Relaxed structures from a DFT study of EtCp adsorbed on Si-terminated IrSi(011) (axes b < a < c)

They can include metastable forms and reference structures, such as a clean host or a free molecule. Learned potentials proposed many of the starting structures, and made any amorphous part.

A slab (C7H9Ir48Si48), relaxed in rev-vdW-DF2 with the first 48 atoms held:
112
Lattice="13.176 0 0 -5.5698 11.9409 0 0 0 25" pbc="T T F"
Si 6.923 2.416 6
Si -0.296 2.818 6
Si 2.237 5.401 6
Si 8.194 5.803 6
Si -2.449 8.386 6
Si 3.507 8.788 6
Si 6.04 11.371 6
Si -1.179 11.774 6
Ir 0.398 0.6 6.788
Ir 4.62 2.107 6.788
Ir 8.888 3.585 6.788
Ir -0.066 5.092 6.788
Ir 4.201 6.571 6.788
Ir 8.423 8.078 6.788
Ir -0.485 9.556 6.788
Ir 3.737 11.063 6.788
Ir 6.696 0.194 7.05
Ir 10.963 1.672 7.05
Ir 2.009 3.179 7.05
Ir 6.277 4.657 7.05
Ir -2.677 6.164 7.05
Ir 1.59 7.643 7.05
Ir 5.812 9.15 7.05
Ir -3.096 10.628 7.05
Si 2.703 0.961 7.837
Si 8.66 1.364 7.837
Si 11.193 3.947 7.837
Si 3.973 4.349 7.837
Si 6.506 6.932 7.837
Si -0.713 7.334 7.837
Si 1.82 9.917 7.837
Si 7.777 10.319 7.837
Si 12.434 0.724 8.916
Si 5.215 1.126 8.916
Si 7.747 3.709 8.916
Si 0.528 4.111 8.916
Si 3.061 6.694 8.916
Si 9.018 7.096 8.916
Si -1.625 9.68 8.916
Si 4.331 10.082 8.916
Ir 10.131 0.415 9.704
Ir 1.222 1.894 9.704
Ir 5.444 3.401 9.704
Ir 9.712 4.879 9.704
Ir 0.758 6.386 9.704
Ir 5.025 7.864 9.704
Ir -3.929 9.371 9.704
Ir 0.339 10.849 9.704
Ir 7.523 1.5 9.912
Ir -1.378 2.966 9.9
Ir 2.835 4.49 9.906
Ir 7.118 5.962 9.906
Ir -1.85 7.478 9.946
Ir 2.434 8.946 9.901
Ir 6.64 10.457 9.912
Ir -2.259 11.93 9.908
Si 3.515 2.268 10.737
Si 9.507 2.655 10.733
Si -1.188 5.265 10.726
Si 4.816 5.639 10.728
Si 7.313 8.238 10.74
Si 0.166 8.612 10.711
Si -4.552 11.602 10.739
Si 2.627 11.226 10.753
Si 0.1 2.11 11.871
Si 6.134 2.473 11.879
Si 8.639 5.094 11.911
Si 1.416 5.491 11.908
Si 3.911 8.11 11.882
Si -3.254 8.454 11.866
Si -0.771 11.098 11.883
Si 5.248 11.432 11.887
Ir 6.843 0.267 12.605
Ir 10.962 1.828 12.552
Ir 2.153 3.263 12.555
Ir 6.295 4.824 12.552
Ir 1.607 7.811 12.57
Ir 5.965 9.226 12.597
Ir -3.079 10.794 12.58
Ir -0.508 4.293 12.699
Ir -2.543 6.257 12.652
Ir -1.01 8.821 12.704
Ir 4.193 1.341 12.809
Ir 8.363 2.863 12.765
Ir 3.679 5.855 12.79
Ir 7.995 7.302 12.801
Ir 3.311 10.291 12.809
Ir 7.491 11.824 12.803
Si 9.1 0.636 13.422
Si 1.861 1.05 13.406
Si 4.41 3.627 13.395
Si 5.657 7.007 13.407
Si 8.215 9.587 13.41
Si 0.956 9.973 13.412
Si 10.367 3.992 13.571
Si -0.259 6.594 13.568
C -2.468 6.181 14.887
H -3.206 6.935 15.186
C 10.407 4.746 15.342
C -1.025 6.469 15.345
H 11.486 2.191 15.748
H 9.45 4.603 15.871
H -0.889 7.425 15.878
C -1.546 4.277 16.062
C -0.592 5.242 16.058
H 0.712 2.611 16.387
H 0.413 5.125 16.466
C 11.739 2.88 16.581
C -0.073 2.503 17.151
H 10.946 2.715 17.335
H -0.07 1.459 17.493
H 0.198 3.14 18.007

A slab (C7H9Ir48Si48), relaxed in rev-vdW-DF2 with the first 48 atoms held:
112
Lattice="13.176 0 0 -5.5698 11.9409 0 0 0 25" pbc="T T F"
Si 6.923 2.416 6
Si -0.296 2.818 6
Si 2.237 5.401 6
Si 8.194 5.803 6
Si -2.449 8.386 6
Si 3.507 8.788 6
Si 6.04 11.371 6
Si -1.179 11.774 6
Ir 0.398 0.6 6.788
Ir 4.62 2.107 6.788
Ir 8.888 3.585 6.788
Ir -0.066 5.092 6.788
Ir 4.201 6.571 6.788
Ir 8.423 8.078 6.788
Ir -0.485 9.556 6.788
Ir 3.737 11.063 6.788
Ir 6.696 0.194 7.05
Ir 10.963 1.672 7.05
Ir 2.009 3.179 7.05
Ir 6.277 4.657 7.05
Ir -2.677 6.164 7.05
Ir 1.59 7.643 7.05
Ir 5.812 9.15 7.05
Ir -3.096 10.628 7.05
Si 2.703 0.961 7.837
Si 8.66 1.364 7.837
Si 11.193 3.947 7.837
Si 3.973 4.349 7.837
Si 6.506 6.932 7.837
Si -0.713 7.334 7.837
Si 1.82 9.917 7.837
Si 7.777 10.319 7.837
Si 12.434 0.724 8.916
Si 5.215 1.126 8.916
Si 7.747 3.709 8.916
Si 0.528 4.111 8.916
Si 3.061 6.694 8.916
Si 9.018 7.096 8.916
Si -1.625 9.68 8.916
Si 4.331 10.082 8.916
Ir 10.131 0.415 9.704
Ir 1.222 1.894 9.704
Ir 5.444 3.401 9.704
Ir 9.712 4.879 9.704
Ir 0.758 6.386 9.704
Ir 5.025 7.864 9.704
Ir -3.929 9.371 9.704
Ir 0.339 10.849 9.704
Ir 7.516 1.497 9.899
Ir -1.373 2.977 9.946
Ir 2.835 4.489 9.907
Ir 7.115 5.96 9.906
Ir -1.852 7.48 9.9
Ir 2.423 8.944 9.912
Ir 6.639 10.464 9.906
Ir -2.262 11.93 9.913
Si 3.507 2.272 10.737
Si 9.517 2.642 10.727
Si -1.196 5.284 10.708
Si 4.814 5.636 10.736
Si 7.319 8.24 10.728
Si 2.633 11.23 10.731
Si -4.558 11.602 10.74
Si 0.131 8.618 10.753
Si 0.103 2.114 11.866
Si 6.113 2.472 11.87
Si 8.621 5.092 11.909
Si 1.453 5.486 11.882
Si 3.893 8.095 11.878
Si -3.236 8.465 11.881
Si -0.792 11.079 11.887
Si 5.208 11.473 11.912
Ir 6.837 0.256 12.545
Ir 2.15 3.264 12.577
Ir 6.29 4.821 12.553
Ir -2.532 6.25 12.564
Ir 1.593 7.807 12.606
Ir 5.955 9.234 12.552
Ir -3.093 10.798 12.597
Ir 10.988 1.832 12.653
Ir 8.346 2.841 12.7
Ir -0.509 4.305 12.7
Ir 4.185 1.337 12.8
Ir 3.687 5.858 12.808
Ir 7.996 7.298 12.79
Ir -1.006 8.843 12.809
Ir 3.302 10.279 12.763
Ir 7.48 11.822 12.802
Si 1.852 1.048 13.41
Si 4.407 3.621 13.402
Si -0.298 6.573 13.411
Si 5.667 7.02 13.396
Si 8.202 9.579 13.407
Si 0.973 10.01 13.423
Si 9.049 0.628 13.578
Si 10.337 4.045 13.557
C 10.884 1.887 14.891
H 11.881 1.549 15.194
C 9.719 0.993 15.346
C 10.513 3.316 15.333
H 8.428 5.147 15.652
H 10.004 0.076 15.887
H 11.296 3.846 15.902
C 8.767 1.911 16.026
C 9.185 3.202 16.009
H 6.417 3.724 16.182
H 7.804 1.574 16.412
C 8.454 4.416 16.485
C 7.034 4.162 16.982
H 9.056 4.908 17.273
H 6.558 5.101 17.298
H 7.022 3.472 17.839

A slab (C7H9Ir48Si48), relaxed in rev-vdW-DF2 with the first 48 atoms held:
112
Lattice="13.176 0 0 -5.5698 11.9409 0 0 0 25" pbc="T T F"
Si 6.923 2.416 6
Si -0.296 2.818 6
Si 2.237 5.401 6
Si 8.194 5.803 6
Si -2.449 8.386 6
Si 3.507 8.788 6
Si 6.04 11.371 6
Si -1.179 11.774 6
Ir 0.398 0.6 6.788
Ir 4.62 2.107 6.788
Ir 8.888 3.585 6.788
Ir -0.066 5.092 6.788
Ir 4.201 6.571 6.788
Ir 8.423 8.078 6.788
Ir -0.485 9.556 6.788
Ir 3.737 11.063 6.788
Ir 6.696 0.194 7.05
Ir 10.963 1.672 7.05
Ir 2.009 3.179 7.05
Ir 6.277 4.657 7.05
Ir -2.677 6.164 7.05
Ir 1.59 7.643 7.05
Ir 5.812 9.15 7.05
Ir -3.096 10.628 7.05
Si 2.703 0.961 7.837
Si 8.66 1.364 7.837
Si 11.193 3.947 7.837
Si 3.973 4.349 7.837
Si 6.506 6.932 7.837
Si -0.713 7.334 7.837
Si 1.82 9.917 7.837
Si 7.777 10.319 7.837
Si 12.434 0.724 8.916
Si 5.215 1.126 8.916
Si 7.747 3.709 8.916
Si 0.528 4.111 8.916
Si 3.061 6.694 8.916
Si 9.018 7.096 8.916
Si -1.625 9.68 8.916
Si 4.331 10.082 8.916
Ir 10.131 0.415 9.704
Ir 1.222 1.894 9.704
Ir 5.444 3.401 9.704
Ir 9.712 4.879 9.704
Ir 0.758 6.386 9.704
Ir 5.025 7.864 9.704
Ir -3.929 9.371 9.704
Ir 0.339 10.849 9.704
Ir 7.524 1.507 9.945
Ir -1.369 2.976 9.901
Ir 2.837 4.486 9.912
Ir 7.114 5.959 9.908
Ir -1.85 7.47 9.912
Ir 2.425 8.937 9.9
Ir 6.638 10.46 9.906
Ir -2.254 11.932 9.906
Si 3.51 2.267 10.739
Si 9.54 2.642 10.71
Si 4.822 5.631 10.738
Si 7.318 8.238 10.736
Si 0.133 8.625 10.733
Si 2.615 11.235 10.725
Si -4.557 11.609 10.728
Si -1.176 5.255 10.753
Si 0.108 2.139 11.882
Si 6.118 2.481 11.865
Si 8.602 5.127 11.883
Si 1.444 5.46 11.887
Si 3.902 8.077 11.869
Si -3.238 8.443 11.879
Si -0.734 11.061 11.913
Si 5.217 11.459 11.908
Ir 1.588 7.797 12.547
Ir 6.829 0.284 12.647
Ir 10.98 1.839 12.569
Ir 2.161 3.254 12.596
Ir 6.294 4.821 12.579
Ir -2.529 6.236 12.606
Ir 5.954 9.231 12.554
Ir -3.079 10.793 12.552
Ir 8.362 2.85 12.702
Ir 3.291 10.257 12.698
Ir 4.19 1.329 12.8
Ir -0.493 4.319 12.809
Ir 3.688 5.851 12.8
Ir 7.995 7.31 12.807
Ir -1.009 8.832 12.767
Ir 7.48 11.824 12.79
Si 1.853 1.035 13.407
Si 4.412 3.614 13.409
Si 10.328 4.001 13.413
Si -0.27 6.605 13.424
Si 5.663 7.018 13.403
Si 8.212 9.596 13.395
Si 9.113 0.621 13.558
Si 0.995 9.96 13.584
C 6.909 0.224 14.88
H 6.181 0.988 15.175
C 8.356 0.498 15.331
C 1.017 10.738 15.352
H 5.275 10.843 15.668
H 8.497 1.45 15.868
H 0.047 10.614 15.86
C 2.229 10.29 16.084
C 3.225 11.209 16.058
H 2.326 9.291 16.516
C 4.628 11.031 16.549
H 10.799 1.189 16.669
H 4.683 10.121 17.167
C 10.752 0.297 17.313
H 11.772 0.094 17.668
H 10.128 0.538 18.186

A slab (C7H9Ir48Si48), relaxed in rev-vdW-DF2 with the first 48 atoms held:
112
Lattice="13.176 0 0 -5.5698 11.9409 0 0 0 25" pbc="T T F"
Si 6.923 2.416 6
Si -0.296 2.818 6
Si 2.237 5.401 6
Si 8.194 5.803 6
Si -2.449 8.386 6
Si 3.507 8.788 6
Si 6.04 11.371 6
Si -1.179 11.774 6
Ir 0.398 0.6 6.788
Ir 4.62 2.107 6.788
Ir 8.888 3.585 6.788
Ir -0.066 5.092 6.788
Ir 4.201 6.571 6.788
Ir 8.423 8.078 6.788
Ir -0.485 9.556 6.788
Ir 3.737 11.063 6.788
Ir 6.696 0.194 7.05
Ir 10.963 1.672 7.05
Ir 2.009 3.179 7.05
Ir 6.277 4.657 7.05
Ir -2.677 6.164 7.05
Ir 1.59 7.643 7.05
Ir 5.812 9.15 7.05
Ir -3.096 10.628 7.05
Si 2.703 0.961 7.837
Si 8.66 1.364 7.837
Si 11.193 3.947 7.837
Si 3.973 4.349 7.837
Si 6.506 6.932 7.837
Si -0.713 7.334 7.837
Si 1.82 9.917 7.837
Si 7.777 10.319 7.837
Si 12.434 0.724 8.916
Si 5.215 1.126 8.916
Si 7.747 3.709 8.916
Si 0.528 4.111 8.916
Si 3.061 6.694 8.916
Si 9.018 7.096 8.916
Si -1.625 9.68 8.916
Si 4.331 10.082 8.916
Ir 10.131 0.415 9.704
Ir 1.222 1.894 9.704
Ir 5.444 3.401 9.704
Ir 9.712 4.879 9.704
Ir 0.758 6.386 9.704
Ir 5.025 7.864 9.704
Ir -3.929 9.371 9.704
Ir 0.339 10.849 9.704
Ir 7.519 1.5 9.907
Ir -1.374 2.973 9.9
Ir 2.836 4.486 9.911
Ir 7.113 5.966 9.915
Ir -1.85 7.465 9.914
Ir 2.431 8.946 9.911
Ir 6.647 10.467 9.941
Ir -2.25 11.938 9.892
Si 3.5 2.274 10.731
Si 9.493 2.663 10.72
Si -1.171 5.247 10.736
Si 4.822 5.632 10.74
Si 0.139 8.613 10.725
Si 2.624 11.222 10.736
Si -4.556 11.637 10.707
Si 7.311 8.233 10.771
Si 0.125 2.064 11.901
Si 6.133 2.484 11.88
Si 8.585 5.125 11.888
Si 1.452 5.432 11.882
Si 3.92 8.081 11.886
Si -3.246 8.417 11.877
Si -0.778 11.05 11.859
Si 5.209 11.395 11.866
Ir -3.108 10.78 12.444
Ir 10.941 1.82 12.514
Ir 6.838 0.256 12.576
Ir 2.152 3.204 12.588
Ir 6.285 4.816 12.599
Ir -2.518 6.221 12.591
Ir 1.601 7.782 12.568
Ir 5.952 9.187 12.615
Ir 4.201 1.29 12.753
Ir 8.359 2.867 12.787
Ir -0.488 4.276 12.784
Ir 3.68 5.832 12.791
Ir 8.012 7.31 12.845
Ir -1.007 8.812 12.777
Ir 3.3 10.268 12.798
Ir 7.41 11.763 12.764
Si 9.078 0.624 13.403
Si 4.392 3.578 13.404
Si 10.348 4.009 13.394
Si -0.269 6.569 13.406
Si 5.652 6.995 13.437
Si 0.963 9.977 13.408
Si 1.931 0.942 13.543
Si 8.264 9.602 13.476
H 12.396 1.408 15.015
C -0.115 0.547 15.071
H 6.042 10.817 15.298
C 7.072 11.168 15.313
C 1.341 0.648 15.422
H -1.823 11.095 15.383
H -2.538 8.737 15.827
C 8.222 10.398 15.775
C -3.853 11.246 15.888
H 1.681 1.506 16.017
H 8.173 9.382 16.167
C -2.464 10.868 16.262
C -2.273 9.408 16.66
H -1.223 9.214 16.919
H -2.106 11.548 17.058
H -2.891 9.139 17.531

A slab (C7H9Ir48Si48), relaxed in rev-vdW-DF2 with the first 48 atoms held:
112
Lattice="13.176 0 0 -5.5698 11.9409 0 0 0 25" pbc="T T F"
Si 6.923 2.416 6
Si -0.296 2.818 6
Si 2.237 5.401 6
Si 8.194 5.803 6
Si -2.449 8.386 6
Si 3.507 8.788 6
Si 6.04 11.371 6
Si -1.179 11.774 6
Ir 0.398 0.6 6.788
Ir 4.62 2.107 6.788
Ir 8.888 3.585 6.788
Ir -0.066 5.092 6.788
Ir 4.201 6.571 6.788
Ir 8.423 8.078 6.788
Ir -0.485 9.556 6.788
Ir 3.737 11.063 6.788
Ir 6.696 0.194 7.05
Ir 10.963 1.672 7.05
Ir 2.009 3.179 7.05
Ir 6.277 4.657 7.05
Ir -2.677 6.164 7.05
Ir 1.59 7.643 7.05
Ir 5.812 9.15 7.05
Ir -3.096 10.628 7.05
Si 2.703 0.961 7.837
Si 8.66 1.364 7.837
Si 11.193 3.947 7.837
Si 3.973 4.349 7.837
Si 6.506 6.932 7.837
Si -0.713 7.334 7.837
Si 1.82 9.917 7.837
Si 7.777 10.319 7.837
Si 12.434 0.724 8.916
Si 5.215 1.126 8.916
Si 7.747 3.709 8.916
Si 0.528 4.111 8.916
Si 3.061 6.694 8.916
Si 9.018 7.096 8.916
Si -1.625 9.68 8.916
Si 4.331 10.082 8.916
Ir 10.131 0.415 9.704
Ir 1.222 1.894 9.704
Ir 5.444 3.401 9.704
Ir 9.712 4.879 9.704
Ir 0.758 6.386 9.704
Ir 5.025 7.864 9.704
Ir -3.929 9.371 9.704
Ir 0.339 10.849 9.704
Ir 7.521 1.51 9.902
Ir -1.38 2.974 9.912
Ir 2.836 4.494 9.906
Ir 7.112 5.96 9.912
Ir -1.857 7.468 9.901
Ir 2.431 8.948 9.946
Ir 6.639 10.459 9.908
Ir -2.257 11.931 9.906
Si 3.516 2.271 10.729
Si -1.172 5.26 10.733
Si 4.816 5.632 10.74
Si 7.31 8.242 10.739
Si 0.147 8.612 10.725
Si 2.606 11.255 10.713
Si -4.559 11.607 10.736
Si 9.505 2.648 10.754
Si 0.09 2.127 11.879
Si 6.139 2.495 11.882
Si 8.583 5.111 11.888
Si 1.406 5.506 11.911
Si 3.909 8.09 11.866
Si -3.259 8.446 11.87
Si -0.75 11.069 11.908
Si 5.254 11.456 11.884
Ir 6.84 0.28 12.573
Ir 10.967 1.838 12.607
Ir 2.152 3.267 12.553
Ir 6.282 4.829 12.597
Ir -2.536 6.231 12.553
Ir 5.955 9.237 12.581
Ir -3.081 10.794 12.553
Ir 1.619 7.805 12.65
Ir -1.023 8.818 12.697
Ir 3.292 10.278 12.707
Ir 4.193 1.332 12.79
Ir 8.368 2.874 12.81
Ir -0.5 4.312 12.765
Ir 3.68 5.855 12.801
Ir 7.991 7.311 12.803
Ir 7.49 11.83 12.809
Si 9.076 0.605 13.414
Si 1.864 1.052 13.394
Si 4.4 3.612 13.406
Si 10.347 4.04 13.425
Si 5.657 7.02 13.41
Si 8.213 9.595 13.405
Si -0.323 6.606 13.565
Si 0.953 10.015 13.573
C 1.525 7.84 14.884
H 2.52 7.488 15.178
C 0.354 6.956 15.335
C 1.177 9.266 15.353
H -2.582 7.287 15.682
H 0.64 6.022 15.845
H 1.992 9.796 15.872
C -0.581 7.857 16.072
C -0.106 9.128 16.085
H -0.639 9.979 16.514
C -1.916 7.394 16.564
H -1.525 5.245 16.657
H -2.363 8.179 17.194
C -1.882 6.056 17.31
H 10.288 5.781 17.657
H -1.218 6.102 18.186
